Relaxed structures from a DFT study of an O vacancy in a stack of amorphous Al2O3 between TaN(001) electrodes

They can include metastable forms and reference structures, such as a clean host or a free molecule. Learned potentials proposed many of the starting structures, and made any amorphous part.

A periodic cell (Al74N65O110Ta65), relaxed in r2SCAN:
314
Lattice="11.2093 0 0 0 11.2093 0 0.1236 -0.2526 26.5632" pbc="T T T"
N 6.247 4.521 0.038
N 9.625 9.668 0.038
N 7.125 0.213 0.123
Ta 1.975 1.442 0.149
Ta 6.532 2.282 0.071
Ta 10.866 3.056 0.095
N 1.847 3.628 0.063
Ta 4.093 4.047 0.121
Ta 8.368 5.061 0.072
Ta 5.822 6.697 0.118
Ta 5.002 11.038 0.124
Ta 9.295 0.627 0.186
Ta 1.484 5.786 0.17
Ta 10.053 7.478 0.169
Ta 3.224 8.207 0.176
Ta 0.522 10.253 0.196
Ta 8.778 2.937 1.986
Ta 10.338 5.457 2.011
N 7.617 9.282 1.979
Ta 4.589 2.035 2.081
Ta 3.394 6.26 2.143
Ta 7.813 7.099 2.119
N 2.589 1.5 2.175
Ta 1.716 3.441 2.233
Ta 6.002 4.387 2.217
Ta 5.424 8.815 2.183
N 0.576 9.717 2.227
Ta 9.678 9.909 2.186
Ta 2.454 10.644 2.221
N 4.726 10.95 2.178
Ta 6.948 0.159 2.35
N 9.046 0.81 2.345
N 6.765 2.35 2.291
N 10.829 3.32 2.328
N 1.317 5.522 2.321
N 5.606 6.585 2.257
N 9.987 7.639 2.33
Ta 1.05 7.736 2.253
N 3.19 8.532 2.257
Ta 11.192 1.167 2.354
N 3.812 4.11 2.397
N 8.17 4.974 2.359
N 10.499 5.417 4.247
Ta 7.311 9.352 4.156
Ta 2.056 1.446 4.287
N 4.296 1.851 4.343
N 8.66 2.768 4.319
Ta 5.722 6.847 4.341
Ta 0.415 10.31 4.298
N 6.163 4.649 4.406
Ta 1.43 5.932 4.435
N 3.613 6.188 4.39
N 7.824 7.136 4.405
Ta 2.955 8.326 4.356
N 2.656 10.537 4.443
Ta 4.929 11.048 4.352
Ta 9.167 0.6 4.514
Ta 6.489 2.421 4.48
N 1.781 3.652 4.518
Ta 4.066 3.966 4.541
Ta 9.96 7.447 4.52
N 0.797 8.112 4.46
N 5.145 8.915 4.465
N 9.508 9.625 4.461
N 7.028 0.284 4.628
Ta 10.75 3.348 4.572
Ta 8.357 4.951 4.574
N 11.181 1.208 4.692
N 7.38 9.273 6.202
N 2.324 1.453 6.517
Ta 10.273 5.362 6.514
N 1.213 5.678 6.546
N 5.591 6.649 6.503
N 3.266 8.51 6.465
N 0.388 10.058 6.544
Ta 4.411 2.07 6.629
N 6.6 2.169 6.616
Ta 8.614 2.942 6.573
N 3.829 4.251 6.637
Ta 6.031 4.392 6.636
Ta 3.307 6.369 6.58
Ta 1.042 7.942 6.634
N 4.788 11.048 6.622
N 9.154 0.726 6.747
N 10.796 3.166 6.657
N 8.086 5.058 6.733
Ta 7.808 7.242 6.685
N 10.044 7.57 6.705
Ta 1.756 3.559 6.809
Ta 5.383 8.895 6.774
Ta 9.395 9.702 6.777
Ta 2.561 10.514 6.819
Ta 7.009 0.059 6.905
Ta 0.2 1.024 6.917
Ta 1.431 5.82 8.64
Ta 5.719 6.856 8.595
Ta 6.403 2.514 8.735
Ta 10.932 3.314 8.738
Ta 3.056 8.511 8.666
N 8.601 2.966 8.829
Ta 3.872 4.179 8.767
N 6.016 4.669 8.837
Ta 8.091 5.277 8.794
N 3.544 6.354 8.76
Ta 9.672 7.656 8.815
Ta 0.525 10.272 8.777
Ta 8.977 0.571 8.898
Ta 2.113 1.696 8.873
N 4.308 1.99 8.887
N 10.371 5.444 8.855
N 0.876 7.997 8.919
Ta 4.942 10.998 8.862
N 5.16 8.882 9.029
Ta 7.34 9.374 9.021
N 6.927 0.361 9.137
N 11.137 1.172 9.146
N 1.78 3.781 9.058
N 9.59 9.78 9.065
N 2.674 10.703 9.105
N 7.547 7.171 9.641
O 6.579 2.769 10.829
Al 8.502 2.969 10.846
O 10.638 3.419 10.842
O 1.166 5.907 10.829
Al 0.868 7.902 10.849
O 9.19 1.247 10.871
O 3.88 4.452 10.928
O 8.53 4.881 10.894
Al 10.486 5.36 10.92
O 10.212 7.343 10.851
O 2.91 8.487 10.913
O 1.68 1.691 10.999
O 0.835 9.892 11.013
Al 2.755 10.405 11.003
O 4.596 10.879 10.97
Al 11.025 1.582 11.084
O 7.449 9.356 11.167
Al 7.189 7.625 11.302
Al 5.221 3.555 11.713
Al 2.462 5.097 11.838
O 5.621 7.664 12.128
Al 5.316 0.559 12.299
Al 3.9 7.781 12.257
O 4.356 2.105 12.37
O 2.635 -0.01 12.618
O 7.122 0.416 12.614
Al 2.511 1.885 12.569
Al 8.058 10.083 12.636
O 11.06 0.649 12.702
O 8.535 3.13 12.669
O 10.203 5.644 12.704
O 0.58 7.96 12.652
O 9.691 9.413 12.723
Al 0.149 10.037 12.712
Al 8.533 4.993 12.773
O 2.841 6.504 12.85
O 7.977 6.944 12.757
Al 9.97 7.492 12.816
O 1.99 3.76 12.885
O 5.901 4.568 12.948
Al 7.925 1.738 13.48
O 3.322 8.823 13.57
Al 6.508 7.66 13.723
Al 1.857 7.872 13.856
O 4.948 -0.027 13.974
O 7.498 9.114 14.123
Al 3.32 10.48 14.07
O 1.728 1.732 14.289
Al 10.992 1.261 14.361
O 0.913 9.684 14.359
O 9.07 0.826 14.488
O 6.575 2.313 14.516
Al 1.317 3.654 14.545
Al 6.471 4.088 14.484
O 8.089 4.895 14.48
O 9.942 7.595 14.744
O 10.816 2.973 14.779
O 5.231 7.388 14.75
Al 5.44 1.121 15.3
O 1.529 7.277 15.466
Al 8.508 8.386 15.45
Al 11.053 6.564 15.741
O 2.773 10.891 15.693
O 2.605 3.399 15.786
Al 2.841 1.547 15.889
Al 8.542 0.221 16.046
O 11.224 0.471 15.969
Al 1.14 10.31 16.01
Al 10.223 4.046 16.056
O 6.161 4.844 16.071
O 7.483 7.087 16.108
Al 7.927 5.313 16.216
O 3.83 5.779 16.193
Al 5.469 6.522 16.189
O 6.755 0.266 16.279
O 8.508 3.603 16.612
O 8.847 9.758 16.569
O 9.655 5.715 16.67
Al 2.469 6.599 16.789
Al 3.5 4.267 16.945
O 9.259 1.166 17.371
Al 11.179 1.546 17.439
O 1.856 1.51 17.455
O 11.014 3.341 17.523
O 11.258 7.233 17.52
O 0.927 9.781 17.727
Al 8.199 2.476 17.881
O 5.509 7.086 17.865
Al 6.168 0.238 17.989
O 2.082 5.194 17.97
O 2.904 7.762 17.992
O 6.512 2.037 18.177
Al 9.738 6.521 18.331
O 4.226 3.849 18.414
Al 1.244 8.163 18.42
Al 8.737 9.703 18.384
O 4.907 10.36 18.37
O 8.609 7.965 18.492
Al 0.623 4.408 18.648
O 8.088 5.656 18.703
Al 7.047 7.151 18.707
O 7.492 10.82 19.048
Al 2.413 1.579 19.145
O 11.19 1.121 19.226
Al 4.408 7.571 19.285
Al 0.525 10.604 19.331
Al 5.453 2.882 19.368
O 10.125 9.83 19.386
O 4.162 1.557 19.47
O 8.811 2.942 19.496
O 1.736 3.27 19.544
O 10.754 5.556 19.518
O 2.274 -0.17 19.596
Al 3.132 4.634 19.721
Al 3.957 10.436 19.789
O 6.291 4.329 20.041
Al 8.007 4.474 20.026
O 6.215 7.925 20.034
O 4.114 6.031 20.132
O 1.144 7.749 20.095
Al 9.939 1.821 20.382
O 3.541 8.78 20.356
Al 7.411 0.133 20.875
O 6.367 1.807 20.906
O 4.075 3.605 20.988
O 9.19 0.419 21.09
O 1.73 5.119 21.102
Al 0.224 6.489 21.119
O 0.575 10.111 21.126
Al 9.87 9.677 21.184
O 4.634 -0.127 21.301
O 2.342 1.631 21.345
Al 4.275 1.715 21.313
O 10.833 3.003 21.329
Al 5.182 5.042 21.325
Al 1.417 3.264 21.388
Al 2.044 8.663 21.411
O 10.204 7.825 21.476
O 7.923 9.542 21.456
O 8.465 4.972 21.603
Al 6.793 8.07 21.741
Al 1.625 0.117 21.937
O 5.981 6.437 22.076
Al 9.682 3.955 22.451
O 10.881 5.349 22.616
O 1.524 7.356 22.581
O 2.612 10.037 22.641
O 6.867 0.173 22.717
O 8.506 2.605 22.731
Al 6.641 2.3 22.776
O 5.43 8.76 22.781
O 6.145 4.146 22.891
Al 2.021 5.373 22.947
O 8.004 7.31 22.922
Al 5.246 10.523 22.861
O 0.432 0.821 23.006
O 4.813 1.873 22.986
O 1.761 3.539 23.108
O 3.802 5.645 23.098
Al 7.415 5.616 23.081
Al 9.6 7.889 23.135
O 9.863 9.729 23.116
Al 4.736 7.238 23.501
Al 8.213 10.494 23.476
Al 1.003 2.204 24.043
Al 4.913 4.591 24.202
O 8.77 4.928 24.24
Al 10.874 10.927 24.173
O 10.634 3.088 24.344
Al 10.651 5.351 24.446
O 9.178 0.477 24.457
Al 8.779 2.285 24.478
O 10.54 7.262 24.486
Al 1.248 7.684 24.46
O 3.242 8.135 24.508
Al 2.851 10.006 24.497
O 4.526 10.88 24.452
O 2.467 1.287 24.576
Al 4.197 1.698 24.6
O 6.917 2.107 24.591
O 1.37 5.791 24.58
O 5.825 6.214 24.562
O 7.579 9.348 24.573
O 0.959 9.615 24.576
N 0.163 0.736 25.753
N 10.678 5.045 26.319
N 8.813 2.57 26.355
N 8.062 6.949 26.437
Ta 7.505 9.003 26.441
N 4.413 1.608 26.47
N 3.769 5.887 26.518
N 1.173 7.746 26.491
N 5.406 8.6 26.499
N 2.859 10.254 26.48

A periodic cell (Al74N65O110Ta65), relaxed in r2SCAN:
314
Lattice="11.2093 0 0 0 11.2093 0 0.1236 -0.2526 26.5632" pbc="T T T"
N 6.241 4.523 0.035
N 9.619 9.669 0.043
N 7.119 0.212 0.124
Ta 1.968 1.446 0.144
Ta 6.528 2.283 0.064
Ta 10.862 3.054 0.089
N 1.841 3.631 0.067
Ta 4.093 4.046 0.117
Ta 8.354 5.063 0.067
Ta 5.807 6.697 0.112
Ta 4.994 11.044 0.121
Ta 9.29 0.629 0.186
Ta 1.463 5.788 0.167
Ta 10.045 7.48 0.169
Ta 3.215 8.209 0.176
Ta 0.517 10.254 0.196
Ta 8.778 2.937 1.982
Ta 10.342 5.456 2.01
N 7.615 9.281 1.981
Ta 4.588 2.037 2.075
Ta 3.391 6.268 2.15
Ta 7.815 7.098 2.119
N 2.589 1.501 2.171
Ta 1.716 3.441 2.235
Ta 6.004 4.389 2.218
Ta 5.423 8.818 2.186
N 0.575 9.719 2.229
Ta 9.675 9.909 2.189
Ta 2.453 10.646 2.221
N 4.727 10.954 2.176
N 9.046 0.812 2.347
N 6.764 2.35 2.289
N 10.828 3.319 2.329
N 1.32 5.523 2.322
N 5.607 6.588 2.253
N 9.988 7.637 2.334
Ta 1.049 7.738 2.251
N 3.19 8.539 2.257
Ta 6.949 0.16 2.353
Ta 11.191 1.168 2.355
N 3.812 4.115 2.391
N 8.174 4.975 2.359
Ta 7.315 9.352 4.16
Ta 2.06 1.447 4.287
N 4.299 1.852 4.343
N 8.66 2.772 4.317
N 10.501 5.411 4.251
Ta 5.725 6.849 4.339
Ta 0.418 10.31 4.299
N 6.166 4.649 4.408
Ta 1.431 5.932 4.438
N 3.616 6.189 4.393
N 7.829 7.137 4.407
Ta 2.961 8.329 4.357
N 2.659 10.538 4.445
Ta 4.933 11.05 4.351
Ta 9.172 0.605 4.517
Ta 6.492 2.42 4.483
N 1.788 3.653 4.519
Ta 4.07 3.965 4.534
Ta 9.967 7.445 4.526
N 0.804 8.113 4.462
N 5.15 8.918 4.469
N 9.514 9.627 4.466
N 7.033 0.282 4.633
Ta 10.755 3.342 4.578
Ta 8.359 4.952 4.576
N 11.189 1.204 4.703
N 7.388 9.274 6.208
N 2.331 1.451 6.518
Ta 10.282 5.36 6.521
N 1.222 5.675 6.549
N 5.602 6.65 6.503
N 3.272 8.51 6.469
Ta 4.42 2.068 6.636
N 6.617 2.174 6.618
Ta 8.639 2.94 6.571
N 3.844 4.254 6.628
Ta 6.04 4.387 6.639
Ta 3.314 6.369 6.581
Ta 1.05 7.941 6.639
N 0.4 10.06 6.552
N 4.798 11.048 6.627
N 10.819 3.167 6.665
N 8.092 5.054 6.731
Ta 7.819 7.241 6.686
N 10.055 7.571 6.71
N 9.165 0.727 6.756
Ta 1.775 3.556 6.811
Ta 5.391 8.895 6.778
Ta 9.404 9.704 6.784
Ta 2.573 10.514 6.828
Ta 7.019 0.063 6.911
Ta 0.209 1.025 6.928
Ta 1.443 5.828 8.643
Ta 5.73 6.854 8.594
Ta 6.417 2.501 8.736
Ta 10.946 3.311 8.745
Ta 3.068 8.511 8.673
N 8.618 2.961 8.837
Ta 3.877 4.176 8.762
N 6.03 4.66 8.837
Ta 8.109 5.275 8.788
N 3.559 6.353 8.76
Ta 9.691 7.655 8.819
Ta 0.538 10.271 8.787
Ta 8.989 0.575 8.907
Ta 2.126 1.696 8.881
N 4.32 1.988 8.897
N 10.385 5.446 8.864
N 0.89 8 8.934
Ta 4.952 10.997 8.869
N 5.176 8.88 9.034
Ta 7.356 9.372 9.017
N 6.94 0.353 9.149
N 1.787 3.786 9.058
N 9.603 9.78 9.071
N 2.685 10.703 9.12
N 11.149 1.169 9.164
N 7.569 7.166 9.627
O 6.603 2.756 10.834
Al 8.526 2.979 10.849
O 1.182 5.908 10.842
O 9.205 1.252 10.904
O 10.649 3.42 10.853
O 3.877 4.441 10.921
O 8.55 4.887 10.902
Al 10.506 5.363 10.929
O 10.235 7.347 10.873
Al 0.894 7.904 10.872
O 2.921 8.482 10.928
O 1.695 1.701 11.013
O 0.85 9.89 11.037
Al 2.766 10.402 11.018
O 4.605 10.868 10.987
Al 11.044 1.582 11.101
O 7.489 9.339 11.168
Al 7.216 7.613 11.283
Al 5.224 3.54 11.679
Al 2.475 5.092 11.849
O 5.638 7.655 12.09
Al 5.328 0.553 12.31
Al 3.917 7.778 12.269
O 4.37 2.101 12.371
O 2.637 -0.005 12.635
O 7.136 0.379 12.618
Al 2.525 1.895 12.584
Al 8.082 10.055 12.643
O 11.101 0.651 12.733
O 8.545 3.145 12.685
O 10.224 5.644 12.724
O 7.992 6.93 12.745
O 0.613 7.962 12.689
Al 0.192 10.03 12.749
Al 8.554 5.009 12.777
Al 10.004 7.493 12.832
O 9.723 9.413 12.761
O 2.012 3.762 12.91
O 5.892 4.569 12.906
O 2.865 6.495 12.864
Al 7.973 1.704 13.44
O 3.345 8.82 13.588
Al 6.521 7.632 13.678
Al 1.895 7.837 13.908
O 4.942 -0.007 13.994
O 7.497 9.079 14.125
Al 3.313 10.48 14.088
O 1.771 1.757 14.337
Al 11.018 1.272 14.387
Al 6.509 4.038 14.391
O 0.984 9.673 14.403
O 9.094 0.819 14.491
O 6.615 2.281 14.466
O 8.045 4.917 14.486
Al 1.405 3.673 14.606
O 5.226 7.339 14.672
O 10.868 2.979 14.824
O 9.933 7.579 14.762
Al 5.492 1.124 15.295
O 1.557 7.188 15.504
Al 8.485 8.344 15.462
O 2.822 10.943 15.719
O 2.81 3.456 15.761
Al 11.057 6.576 15.779
Al 2.86 1.602 15.912
Al 8.556 0.201 16.044
O 11.232 0.455 15.981
O 6.033 4.687 16.027
Al 1.192 10.331 16.046
Al 10.262 4.049 16.091
O 7.418 7.014 16.083
Al 7.912 5.258 16.244
O 3.891 5.761 16.224
Al 5.466 6.597 16.167
O 6.768 0.267 16.284
O 8.5 3.578 16.602
Al 4.258 4.087 16.558
O 8.815 9.728 16.571
O 9.633 5.703 16.662
Al 2.471 6.402 16.851
O 9.262 1.149 17.369
O 1.846 1.535 17.432
Al 11.175 1.546 17.447
O 11.18 7.272 17.522
O 10.986 3.339 17.577
O 0.959 9.763 17.734
O 5.512 7.115 17.845
Al 8.206 2.456 17.888
O 2.911 7.719 17.943
Al 6.162 0.246 17.998
O 6.512 2.046 18.176
O 1.958 5.305 18.168
O 4.282 3.849 18.275
Al 9.704 6.524 18.326
O 4.899 10.361 18.347
Al 1.257 8.115 18.389
Al 8.717 9.691 18.392
O 8.563 7.952 18.492
O 8.037 5.629 18.642
Al 0.573 4.407 18.733
Al 7.014 7.139 18.733
O 7.484 10.824 19.048
Al 2.412 1.586 19.12
O 11.186 1.098 19.221
Al 4.357 7.572 19.242
Al 0.525 10.577 19.327
O 4.162 1.552 19.435
Al 5.43 2.904 19.361
O 10.114 9.817 19.38
O 8.809 2.933 19.498
O 1.742 3.249 19.537
Al 3.135 4.64 19.5
O 10.653 5.559 19.548
O 2.267 -0.155 19.589
Al 3.947 10.436 19.77
O 6.285 4.344 20.029
Al 8 4.471 20.008
O 6.18 7.923 20.038
O 4.092 6.018 20.068
O 1.12 7.752 20.078
O 3.512 8.783 20.327
Al 9.947 1.809 20.381
Al 7.403 0.129 20.878
O 6.361 1.809 20.902
O 4.071 3.601 20.886
O 9.185 0.413 21.089
O 1.661 5.134 21.105
Al 0.201 6.485 21.107
O 0.572 10.108 21.124
Al 9.858 9.673 21.182
O 4.639 -0.132 21.279
Al 4.275 1.713 21.288
O 10.847 3.005 21.309
Al 5.129 5.058 21.282
O 2.359 1.632 21.358
Al 1.454 3.284 21.369
Al 2.019 8.663 21.395
O 7.909 9.534 21.439
O 10.19 7.829 21.481
O 8.446 4.97 21.589
Al 6.771 8.067 21.738
Al 1.626 0.121 21.928
O 5.951 6.433 22.065
Al 9.68 3.955 22.414
O 10.839 5.355 22.627
O 1.507 7.367 22.581
O 2.611 10.038 22.632
O 6.858 0.168 22.716
O 8.507 2.61 22.722
Al 6.631 2.309 22.766
O 5.412 8.76 22.779
Al 5.231 10.521 22.847
O 6.128 4.143 22.882
Al 1.991 5.386 22.929
O 7.981 7.3 22.916
O 0.428 0.822 22.998
O 4.8 1.881 22.969
O 1.763 3.548 23.099
O 3.78 5.639 23.068
Al 7.392 5.603 23.065
Al 9.576 7.888 23.136
O 9.847 9.732 23.116
Al 4.715 7.233 23.487
Al 8.204 10.502 23.489
Al 1.002 2.214 24.019
Al 4.889 4.586 24.181
Al 10.868 10.931 24.167
O 10.635 3.087 24.35
O 8.736 4.923 24.256
Al 10.623 5.347 24.445
O 4.515 10.889 24.441
O 9.172 0.486 24.459
Al 8.775 2.299 24.471
O 10.518 7.265 24.49
Al 1.23 7.684 24.454
O 3.233 8.132 24.506
Al 2.842 10 24.488
O 2.455 1.298 24.575
Al 4.188 1.691 24.586
O 6.914 2.109 24.582
O 1.352 5.794 24.575
O 5.79 6.212 24.559
O 7.575 9.343 24.575
O 0.951 9.615 24.572
N 0.156 0.728 25.755
N 10.663 5.042 26.318
N 8.807 2.571 26.352
N 8.05 6.95 26.437
Ta 7.496 9 26.444
N 4.409 1.611 26.46
N 3.751 5.884 26.529
N 1.163 7.749 26.49
N 5.397 8.604 26.503
N 2.853 10.256 26.474

A periodic cell (Al74N65O110Ta65, net moment 1 μB), relaxed in r2SCAN:
314
Lattice="11.2093 0 0 0 11.2093 0 0.1236 -0.2526 26.5632" pbc="T T T"
N 6.243 4.515 0.042
N 7.115 0.198 0.129
Ta 1.962 1.447 0.139
Ta 6.525 2.268 0.055
Ta 10.865 3.042 0.084
N 1.842 3.63 0.08
Ta 4.104 4.041 0.116
Ta 8.347 5.062 0.056
Ta 5.804 6.689 0.11
N 9.618 9.657 0.052
Ta 4.986 11.06 0.115
Ta 9.291 0.615 0.182
Ta 1.431 5.785 0.168
Ta 10.038 7.471 0.17
Ta 3.216 8.208 0.176
Ta 0.515 10.245 0.199
Ta 8.79 2.921 1.983
Ta 10.382 5.447 2.007
N 7.605 9.277 1.973
Ta 4.592 2.027 2.073
Ta 7.808 7.094 2.118
N 2.59 1.498 2.167
Ta 1.715 3.437 2.241
Ta 6.012 4.378 2.23
Ta 3.397 6.272 2.167
N 5.614 6.572 2.249
Ta 1.055 7.73 2.249
Ta 5.424 8.801 2.197
N 0.576 9.709 2.234
Ta 9.675 9.89 2.197
Ta 2.451 10.642 2.223
N 4.735 10.945 2.17
N 9.052 0.799 2.348
N 6.772 2.342 2.281
N 10.834 3.308 2.347
N 1.345 5.519 2.344
N 9.989 7.611 2.345
N 3.191 8.541 2.254
Ta 6.954 0.15 2.358
Ta 11.194 1.157 2.356
N 3.818 4.107 2.387
N 8.204 4.974 2.356
Ta 7.319 9.338 4.166
Ta 2.068 1.432 4.285
N 4.308 1.841 4.346
N 8.669 2.746 4.342
N 10.519 5.424 4.25
Ta 5.712 6.84 4.336
Ta 0.424 10.296 4.307
Ta 4.936 11.041 4.345
N 6.188 4.651 4.398
N 3.626 6.168 4.403
N 7.829 7.123 4.411
Ta 2.981 8.318 4.354
N 2.662 10.524 4.447
Ta 9.185 0.566 4.52
Ta 6.499 2.412 4.476
N 1.788 3.636 4.533
Ta 4.08 3.955 4.538
Ta 1.45 5.919 4.467
Ta 9.976 7.445 4.548
N 0.82 8.096 4.462
N 5.156 8.913 4.484
N 9.518 9.599 4.473
N 7.036 0.27 4.633
Ta 10.743 3.359 4.589
Ta 8.38 4.95 4.576
N 11.192 1.208 4.69
N 7.384 9.259 6.22
N 2.341 1.428 6.513
Ta 10.303 5.357 6.519
N 5.619 6.633 6.504
N 3.266 8.493 6.482
Ta 4.411 2.048 6.645
N 6.587 2.134 6.603
Ta 8.59 2.92 6.598
Ta 6.084 4.373 6.602
N 1.241 5.651 6.576
Ta 3.332 6.351 6.585
Ta 1.057 7.918 6.647
N 0.416 10.044 6.556
N 4.805 11.029 6.636
N 9.172 0.714 6.743
N 10.801 3.162 6.674
N 3.88 4.235 6.654
N 8.13 5.056 6.748
Ta 7.827 7.233 6.7
N 10.065 7.558 6.739
Ta 1.794 3.536 6.824
Ta 5.388 8.872 6.791
Ta 9.411 9.687 6.779
Ta 7.021 0.045 6.913
Ta 0.223 1.012 6.916
Ta 2.591 10.497 6.852
Ta 5.744 6.852 8.606
Ta 6.447 2.449 8.738
Ta 1.451 5.819 8.665
Ta 3.094 8.499 8.702
N 8.636 2.936 8.822
Ta 10.968 3.297 8.753
Ta 3.862 4.165 8.784
N 6.044 4.625 8.789
Ta 8.12 5.274 8.817
N 3.571 6.337 8.763
Ta 9.698 7.633 8.85
Ta 0.56 10.252 8.796
Ta 9.005 0.559 8.897
Ta 2.154 1.683 8.897
N 4.337 1.988 8.904
N 10.394 5.424 8.856
N 0.913 7.985 8.948
Ta 4.957 10.996 8.894
Ta 7.367 9.359 9.034
N 11.176 1.155 9.148
N 1.791 3.772 9.077
N 5.194 8.88 9.051
N 9.623 9.762 9.06
N 2.702 10.692 9.142
N 6.955 0.326 9.157
N 7.556 7.159 9.673
O 6.622 2.725 10.796
Al 8.548 2.941 10.84
O 10.654 3.397 10.837
O 9.231 1.212 10.859
O 3.916 4.466 10.941
O 8.533 4.855 10.865
O 1.191 5.89 10.853
O 10.245 7.316 10.863
Al 0.913 7.881 10.895
O 1.707 1.708 11.011
Al 10.489 5.331 10.965
O 2.967 8.467 10.965
O 0.872 9.872 11.042
Al 2.796 10.372 11.05
O 4.631 10.889 10.992
Al 11.059 1.561 11.106
O 7.481 9.359 11.146
Al 7.195 7.636 11.344
Al 5.289 3.562 11.672
Al 2.498 5.108 11.881
O 5.667 7.676 12.184
Al 5.344 0.584 12.328
O 4.396 2.141 12.359
Al 3.957 7.776 12.387
O 2.669 0.015 12.634
O 7.148 0.418 12.596
Al 2.543 1.91 12.588
O 8.607 3.097 12.636
Al 8.078 10.087 12.623
O 11.096 0.639 12.723
O 10.143 5.601 12.718
O 0.594 7.937 12.688
O 9.708 9.403 12.714
Al 0.164 10.015 12.745
O 6.158 4.577 12.795
Al 8.41 4.956 12.761
O 8.015 6.954 12.771
Al 9.974 7.452 12.837
O 2.015 3.768 12.916
O 2.858 6.504 12.901
Al 7.97 1.737 13.464
O 3.298 8.861 13.616
Al 6.594 7.616 13.841
Al 1.85 7.881 13.935
O 4.946 0.055 14.012
O 7.517 9.159 14.103
Al 3.338 10.522 14.106
O 1.758 1.749 14.313
Al 11.005 1.274 14.383
O 0.921 9.661 14.407
O 9.1 0.829 14.486
O 6.643 2.298 14.481
Al 6.322 4.065 14.473
O 8.004 4.832 14.47
Al 1.364 3.658 14.603
O 5.148 7.372 14.664
O 9.981 7.616 14.745
O 10.854 2.981 14.83
Al 5.46 1.222 15.321
Al 8.559 8.447 15.408
O 1.546 7.196 15.518
O 2.783 10.94 15.719
Al 11.043 6.58 15.79
O 7.436 7.119 15.808
Al 2.797 1.6 15.947
O 2.614 3.449 15.868
Al 8.528 0.257 16.038
O 11.228 0.472 15.985
Al 1.161 10.327 16.046
Al 10.234 4.075 16.087
Al 7.912 5.325 16.147
O 6.158 4.897 16.166
O 3.881 5.723 16.188
Al 5.428 6.608 16.163
O 6.745 0.296 16.287
Al 4.252 4.004 16.366
O 8.854 9.799 16.548
O 8.507 3.63 16.629
O 9.582 5.766 16.672
Al 2.485 6.394 16.823
O 9.25 1.176 17.378
O 1.819 1.481 17.485
Al 11.16 1.556 17.456
O 11.167 7.29 17.532
O 10.982 3.351 17.57
O 0.968 9.766 17.749
O 5.549 7.201 17.816
Al 8.203 2.496 17.888
O 2.924 7.721 17.92
Al 6.142 0.252 17.993
O 6.516 2.048 18.175
O 4.275 3.834 18.158
O 1.946 5.342 18.158
Al 9.684 6.559 18.334
O 8.528 8.001 18.399
Al 1.269 8.105 18.38
Al 8.712 9.734 18.359
O 4.885 10.359 18.363
Al 0.567 4.43 18.706
O 8.06 5.712 18.761
Al 7.013 7.18 18.764
O 7.467 10.831 19.056
O 11.171 1.097 19.238
Al 2.396 1.595 19.159
Al 4.354 7.599 19.205
Al 5.397 2.935 19.269
Al 0.509 10.571 19.325
O 4.16 1.562 19.422
Al 3.173 4.634 19.373
O 10.091 9.822 19.379
O 8.801 2.945 19.516
O 1.745 3.287 19.521
O 10.656 5.571 19.542
O 2.25 -0.151 19.669
Al 3.941 10.433 19.785
O 6.272 4.336 19.996
Al 7.987 4.481 20.022
O 4.095 6.02 20.001
O 1.121 7.755 20.075
O 6.17 7.952 20.061
O 3.506 8.779 20.33
Al 9.938 1.812 20.384
O 4.061 3.625 20.838
Al 7.387 0.151 20.877
O 6.361 1.81 20.922
O 9.171 0.418 21.105
O 1.617 5.171 21.138
Al 0.193 6.477 21.076
O 0.549 10.093 21.127
Al 5.119 5.073 21.224
Al 9.856 9.666 21.178
O 4.636 -0.12 21.282
O 2.364 1.67 21.338
Al 4.31 1.739 21.265
O 10.852 3.007 21.312
Al 1.467 3.327 21.35
Al 2.005 8.664 21.393
O 10.17 7.812 21.458
O 7.903 9.546 21.493
O 8.418 4.955 21.615
Al 6.759 8.067 21.755
Al 1.639 0.128 21.863
O 5.927 6.429 22.064
Al 9.676 3.946 22.387
O 10.792 5.358 22.646
O 1.492 7.388 22.6
O 2.603 10.049 22.624
O 6.843 0.176 22.732
O 8.513 2.609 22.735
Al 6.63 2.309 22.769
O 5.405 8.762 22.797
Al 5.224 10.526 22.847
O 6.122 4.14 22.89
Al 1.973 5.406 22.933
O 7.969 7.288 22.926
O 0.449 0.811 22.978
O 4.786 1.906 22.966
O 1.762 3.564 23.093
Al 7.375 5.59 23.077
O 3.757 5.652 23.081
Al 9.577 7.862 23.119
O 9.861 9.709 23.114
Al 8.206 10.479 23.44
Al 4.7 7.231 23.485
Al 1.005 2.218 23.977
Al 10.876 10.924 24.144
Al 4.867 4.585 24.16
O 8.706 4.925 24.308
O 9.173 0.465 24.447
O 10.642 3.059 24.375
Al 10.597 5.347 24.448
O 4.501 10.899 24.44
Al 8.783 2.279 24.473
O 10.501 7.264 24.503
Al 1.216 7.688 24.457
O 3.232 8.136 24.517
Al 2.833 9.998 24.475
O 2.443 1.317 24.585
Al 4.176 1.697 24.576
O 6.914 2.104 24.589
O 1.333 5.797 24.584
O 5.773 6.211 24.564
O 7.582 9.347 24.573
O 0.95 9.611 24.579
N 0.149 0.702 25.761
N 10.653 5.025 26.318
N 8.805 2.554 26.361
N 8.042 6.945 26.436
Ta 7.498 8.99 26.425
N 4.403 1.62 26.454
N 1.161 7.748 26.495
N 5.404 8.606 26.515
N 2.848 10.258 26.476
N 3.734 5.877 26.555
